Relaxed point defects in CaTeO4 (Pbcn)

Each is one defect in a periodic cell, named by the atoms that it adds and removes. Nearby atoms may have rearranged, and its site needn't be the most stable one. Unless it was free, the lattice is the bulk crystal's, which may come from another functional.

Te in place of one O atom (Ca16O63Te17, charge -1, atomic moments summing to 0.9 μB), loosely relaxed in r2SCAN:
96
Lattice="10.4663 0 0 5.2331 0 -10.0089 0 12.6887 0" pbc="T T T"
O 9.672 2.237 -9.676
O 8.846 5.738 -9.672
O 14.012 5.861 -9.664
O 14.594 12.116 -9.698
O 9.452 12.183 -9.633
O 14.497 2.196 -9.468
O 8.933 8.542 -9.547
O 14.157 8.561 -9.464
Ca 5.055 4.364 -8.979
Te 5.163 0.862 -8.8
Te 10.592 0.93 -8.765
Ca 10.488 4.214 -8.752
Te 7.83 7.273 -8.758
Te 12.991 7.312 -8.764
Ca 7.841 10.538 -8.825
Ca 13.068 10.545 -8.767
O 11.74 2.194 -8.072
Te 7.185 2.484 -8.1
O 6.689 8.58 -8.108
O 11.867 8.595 -8.076
O 6.717 5.84 -7.922
O 11.971 5.826 -7.857
O 6.171 11.875 -7.865
O 11.56 12.113 -7.86
O 8.993 6.976 -7.283
O 4.079 0.44 -7.151
O 14.09 6.932 -7.187
O 9.516 0.645 -7.144
O 8.852 3.844 -7.071
O 3.737 4.191 -6.984
O 3.937 10.382 -6.855
O 9.252 10.573 -6.907
Te 13.062 5.461 -6.272
Ca 5.245 8.423 -6.28
Ca 10.407 8.522 -6.256
Te 5.138 11.661 -6.281
Te 10.449 11.828 -6.264
Ca 13.126 2.172 -6.235
Te 7.852 5.332 -6.242
O 11.921 4.191 -5.561
O 11.538 10.52 -5.552
O 6.252 10.404 -5.509
O 6.216 0.419 -5.384
O 11.585 0.562 -5.353
Ca 7.794 2.059 -5.362
O 12.048 6.958 -5.39
O 6.74 4.126 -5.341
O 6.786 6.939 -5.321
O 3.68 5.805 -4.678
O 9.384 12.289 -4.668
O 4.097 12.107 -4.636
O 8.964 5.804 -4.513
O 4.123 2.181 -4.419
O 3.821 8.545 -4.402
O 9.027 8.559 -4.4
O 9.564 2.313 -4.2
Te 5.195 0.826 -3.776
Te 2.634 7.284 -3.777
Te 7.858 7.266 -3.77
Ca 2.621 10.504 -3.791
Ca 7.849 10.53 -3.826
Te 10.626 0.894 -3.7
Ca 5.19 4.197 -3.689
Ca 10.571 4.241 -3.548
O 6.497 2.066 -3.247
O 11.851 2.101 -3.055
O 6.741 8.562 -3.056
O 11.95 8.561 -3.101
O 6.728 5.818 -2.852
O 1.578 5.866 -2.911
O 11.522 12.014 -2.913
O 6.264 12.064 -2.874
O 9.473 0.555 -2.16
O 3.685 6.893 -2.168
O 4.229 0.583 -2.118
O 8.84 6.923 -2.095
O 9.263 10.486 -1.959
O 3.716 4.153 -1.927
O 4.034 10.542 -1.894
O 8.954 4.19 -1.845
Ca 7.85 2.153 -1.279
Te 2.588 5.465 -1.277
Te 7.751 5.474 -1.264
Ca 5.192 8.51 -1.319
Ca 10.428 8.47 -1.288
Te 10.457 11.715 -1.28
Ca 2.66 2.143 -1.179
Te 5.252 11.761 -1.23
O 1.304 4.219 -0.822
O 6.625 4.158 -0.622
O 1.093 10.398 -0.607
O 6.351 10.44 -0.568
O 1.058 0.418 -0.458
O 6.413 0.463 -0.358
O 1.539 6.921 -0.394
O 6.675 6.92 -0.341

Te in place of one Ca atom (Ca15O64Te17, charge +4), loosely relaxed in r2SCAN:
96
Lattice="10.4663 0 0 5.2331 0 -10.0089 0 12.6887 0" pbc="T T T"
O 9.403 12.075 -9.654
O 14.536 12.478 -9.653
O 14.464 5.528 -9.605
O 8.736 5.747 -9.611
O 9.287 2.132 -9.405
O 14.684 2.648 -9.427
O 8.984 8.536 -9.417
O 14.327 8.493 -9.425
Te 10.465 0.849 -8.76
Te 5.232 1.08 -8.761
Ca 10.464 4.119 -8.76
Te 5.231 4.238 -8.76
Te 7.789 7.305 -8.806
Ca 13.102 10.596 -8.838
Te 13.142 7.304 -8.712
Ca 7.828 10.595 -8.68
O 11.639 2.133 -8.112
O 6.247 2.648 -8.092
O 6.602 8.492 -8.096
O 11.946 8.535 -8.102
O 6.468 5.527 -7.918
O 12.194 5.748 -7.909
O 11.526 12.075 -7.863
O 6.392 12.48 -7.863
O 4.223 0.782 -7.18
O 4.061 4.194 -7.177
O 8.665 6.795 -7.181
O 9.425 0.493 -7.138
O 3.775 6.935 -7.131
O 4.201 10.65 -7.088
O 8.916 4.123 -6.94
O 9.304 10.434 -6.898
Te 13.231 5.471 -6.29
Te 5.294 11.893 -6.286
Ca 13.029 2.02 -6.17
Ca 7.907 2.086 -6.243
Te 7.727 5.322 -6.195
Ca 10.437 8.459 -6.248
Ca 5.282 8.6 -6.176
Te 10.475 11.706 -6.25
O 12.182 4.086 -5.733
O 6.475 10.606 -5.7
O 11.618 10.42 -5.576
O 6.65 4.031 -5.471
O 11.554 0.463 -5.351
O 6.723 6.821 -5.355
O 12.075 6.825 -5.391
O 6.279 0.642 -5.346
O 3.741 5.739 -4.652
O 8.876 5.747 -4.686
O 4.178 12.164 -4.722
O 9.434 12.105 -4.623
O 9.362 2.179 -4.507
O 3.774 8.505 -4.415
O 9.008 8.489 -4.397
O 4.047 2.201 -4.348
Ca 10.489 4.154 -3.912
Te 10.484 0.907 -3.786
Te 2.617 7.24 -3.756
Te 7.849 7.206 -3.757
Ca 7.848 10.535 -3.754
Ca 2.618 10.557 -3.755
Te 5.213 0.909 -3.72
Ca 5.212 4.155 -3.598
O 11.652 2.199 -3.163
O 6.689 8.487 -3.113
O 11.925 8.504 -3.096
O 6.336 2.182 -3.001
O 11.958 5.739 -2.86
O 6.263 12.106 -2.885
O 6.823 5.747 -2.825
O 11.52 12.162 -2.785
O 4.14 0.465 -2.157
O 9.417 0.64 -2.163
O 8.975 6.82 -2.157
O 3.625 6.826 -2.12
O 9.047 4.032 -2.042
O 4.08 10.421 -1.931
O 3.52 4.085 -1.779
O 9.223 10.605 -1.808
Ca 2.666 2.022 -1.339
Ca 7.793 2.086 -1.266
Te 7.971 5.322 -1.315
Ca 5.26 8.46 -1.261
Ca 10.418 8.597 -1.334
Te 5.221 11.71 -1.259
Te 2.47 5.47 -1.224
Te 10.403 11.894 -1.22
O 6.782 4.123 -0.57
O 6.391 10.436 -0.611
O 6.272 0.495 -0.371
O 1.459 6.933 -0.381
O 1.03 10.649 -0.421
O 1.01 0.782 -0.331
O 1.172 4.195 -0.334
O 7.033 6.797 -0.33

Te in place of one Ca atom (Ca15O64Te17, charge +2), loosely relaxed in r2SCAN:
96
Lattice="10.4663 0 0 5.2331 0 -10.0089 0 12.6887 0" pbc="T T T"
O 14.155 5.738 -9.65
O 8.849 5.759 -9.628
O 9.402 12.13 -9.644
O 14.571 12.315 -9.647
O 9.28 2.183 -9.392
O 14.646 2.442 -9.424
O 8.978 8.525 -9.439
O 14.247 8.522 -9.416
Ca 10.458 4.181 -8.75
Te 13.084 7.259 -8.754
Ca 13.062 10.541 -8.774
Te 5.225 0.95 -8.746
Te 10.459 0.909 -8.749
Te 5.218 4.093 -8.744
Te 7.836 7.26 -8.743
Ca 7.86 10.539 -8.726
O 11.637 2.182 -8.105
O 6.265 2.439 -8.067
O 6.677 8.528 -8.084
O 11.945 8.527 -8.062
O 12.066 5.761 -7.871
O 11.515 12.128 -7.857
O 6.346 12.311 -7.854
O 6.765 5.752 -7.843
O 4.189 0.672 -7.164
O 14.176 6.879 -7.154
O 9.415 0.559 -7.125
O 8.881 6.892 -7.143
O 3.845 4.123 -7.047
O 4.139 10.581 -7.004
O 9.007 4.158 -6.881
O 9.307 10.491 -6.901
Te 13.126 5.442 -6.275
Ca 13.038 2.108 -6.201
Ca 7.893 2.172 -6.188
Te 7.843 5.431 -6.216
Ca 5.242 8.529 -6.243
Ca 10.464 8.492 -6.227
Te 5.258 11.831 -6.247
Te 10.464 11.768 -6.242
O 12.031 4.118 -5.628
O 6.685 4.154 -5.551
O 6.418 10.547 -5.626
O 11.621 10.494 -5.575
O 6.275 0.608 -5.362
O 6.796 6.916 -5.359
O 12.041 6.861 -5.361
O 11.527 0.545 -5.346
O 3.692 5.754 -4.657
O 4.163 12.157 -4.675
O 8.906 5.809 -4.628
O 9.419 12.143 -4.618
O 4.061 2.213 -4.397
O 9.32 2.207 -4.412
O 3.764 8.513 -4.419
O 9.012 8.557 -4.39
Te 10.473 0.928 -3.752
Ca 10.461 4.2 -3.803
Te 5.213 0.929 -3.741
Ca 5.227 4.201 -3.684
Te 2.613 7.24 -3.744
Te 7.848 7.281 -3.743
Ca 2.611 10.531 -3.746
Ca 7.844 10.553 -3.744
O 6.368 2.206 -3.081
O 11.627 2.211 -3.098
O 11.931 8.515 -3.07
O 6.686 8.557 -3.09
O 6.785 5.809 -2.862
O 6.267 12.146 -2.871
O 1.531 5.756 -2.839
O 11.524 12.158 -2.815
O 4.16 0.549 -2.145
O 9.413 0.609 -2.13
O 3.65 6.858 -2.129
O 8.899 6.908 -2.127
O 3.659 4.12 -1.865
O 9.001 4.146 -1.939
O 4.065 10.496 -1.915
O 9.269 10.547 -1.861
Ca 2.644 2.113 -1.286
Ca 7.791 2.168 -1.301
Te 7.847 5.426 -1.274
Ca 5.224 8.494 -1.263
Ca 10.45 8.528 -1.25
Te 2.556 5.438 -1.216
Te 5.222 11.77 -1.249
Te 10.43 11.832 -1.243
O 6.679 4.156 -0.611
O 6.378 10.494 -0.586
O 1.374 4.122 -0.456
O 1.081 10.583 -0.485
O 6.27 0.561 -0.363
O 1.025 0.676 -0.324
O 1.513 6.881 -0.336
O 6.811 6.89 -0.347

Te in place of one Ca atom (Ca15O64Te17, charge +3, atomic moments summing to 0.9 μB), loosely relaxed in r2SCAN:
96
Lattice="10.4663 0 0 5.2331 0 -10.0089 0 12.6887 0" pbc="T T T"
O 14.245 5.684 -9.643
O 8.799 5.752 -9.617
O 9.399 12.114 -9.644
O 14.558 12.384 -9.644
O 9.283 2.169 -9.394
O 14.653 2.531 -9.425
O 8.963 8.522 -9.427
O 14.278 8.515 -9.425
Ca 10.46 4.163 -8.75
Te 7.805 7.269 -8.755
Ca 13.074 10.558 -8.788
Te 10.46 0.889 -8.75
Te 5.225 1.012 -8.749
Te 5.228 4.159 -8.749
Te 13.116 7.272 -8.748
Ca 7.846 10.558 -8.709
O 11.637 2.169 -8.105
O 6.265 2.531 -8.072
O 6.641 8.512 -8.075
O 11.956 8.522 -8.071
O 6.675 5.68 -7.856
O 12.124 5.753 -7.883
O 11.522 12.115 -7.854
O 6.361 12.385 -7.855
O 4.205 0.723 -7.166
O 8.803 6.855 -7.152
O 9.419 0.541 -7.126
O 3.942 4.161 -7.089
O 3.747 6.9 -7.149
O 4.165 10.614 -7.033
O 8.983 4.146 -6.888
O 9.306 10.476 -6.9
Te 13.169 5.475 -6.275
Te 5.272 11.859 -6.257
Ca 7.901 2.14 -6.198
Ca 13.033 2.064 -6.19
Te 7.804 5.388 -6.198
Ca 10.449 8.486 -6.239
Ca 5.257 8.564 -6.204
Te 10.467 11.75 -6.242
O 12.117 4.106 -5.667
O 6.441 10.575 -5.65
O 11.619 10.47 -5.574
O 6.67 4.108 -5.516
O 6.277 0.626 -5.352
O 6.772 6.883 -5.358
O 12.051 6.855 -5.369
O 11.537 0.519 -5.34
O 4.165 12.165 -4.692
O 3.711 5.763 -4.647
O 8.895 5.791 -4.64
O 9.424 12.135 -4.617
O 4.053 2.213 -4.379
O 9.336 2.202 -4.44
O 3.762 8.521 -4.415
O 9.01 8.538 -4.389
Te 10.476 0.924 -3.757
Ca 10.468 4.186 -3.84
Te 5.209 0.923 -3.732
Ca 5.22 4.186 -3.651
Te 2.612 7.252 -3.744
Te 7.843 7.263 -3.745
Ca 2.612 10.553 -3.744
Ca 7.843 10.552 -3.745
O 11.633 2.213 -3.111
O 6.676 8.537 -3.102
O 11.925 8.521 -3.076
O 6.348 2.202 -3.049
O 6.792 5.791 -2.852
O 6.263 12.136 -2.871
O 1.511 5.761 -2.843
O 11.523 12.166 -2.797
O 4.15 0.518 -2.149
O 9.41 0.626 -2.137
O 3.638 6.854 -2.12
O 8.915 6.884 -2.134
O 9.017 4.111 -1.974
O 4.071 10.47 -1.914
O 3.573 4.104 -1.822
O 9.247 10.574 -1.842
Ca 2.652 2.062 -1.299
Ca 7.785 2.142 -1.293
Te 7.883 5.392 -1.293
Ca 10.429 8.564 -1.287
Te 2.519 5.474 -1.216
Ca 5.24 8.487 -1.249
Te 5.222 11.75 -1.246
Te 10.415 11.857 -1.233
O 6.706 4.148 -0.601
O 6.383 10.476 -0.588
O 1.056 10.613 -0.456
O 6.269 0.541 -0.364
O 1.282 4.16 -0.4
O 1.013 0.722 -0.322
O 1.473 6.899 -0.342
O 6.881 6.857 -0.339
